Relaxed point defects in Mo2N3 (Cm)

Each is one defect in a periodic cell, named by the atoms that it adds and removes. Nearby atoms may have rearranged, and its site needn't be the most stable one. Unless it was free, the lattice is the bulk crystal's, which may come from another functional.

One interstitial H atom (HMo4N6, net moment 1 μB), relaxed in r2SCAN with the lattice free:
11
Lattice="-2.4685 -4.3308 -0.0914 -4.9913 0.0304 0.0971 -3.2091 -0.143 -5.139" pbc="T T T"
Mo -8.159 -2.943 -5.008
Mo -5.679 -1.517 -4.983
N -7.225 -4.393 -3.856
N -4.869 -3.076 -3.901
N -7.369 -1.475 -3.727
Mo -3.132 -0.282 -2.474
H -6.69 -2.44 -2.101
N -4.206 -4.218 -1.219
N -6.604 -2.757 -1.133
N -4.128 -1.356 -1.116
Mo -2.48 -4.269 -0.098
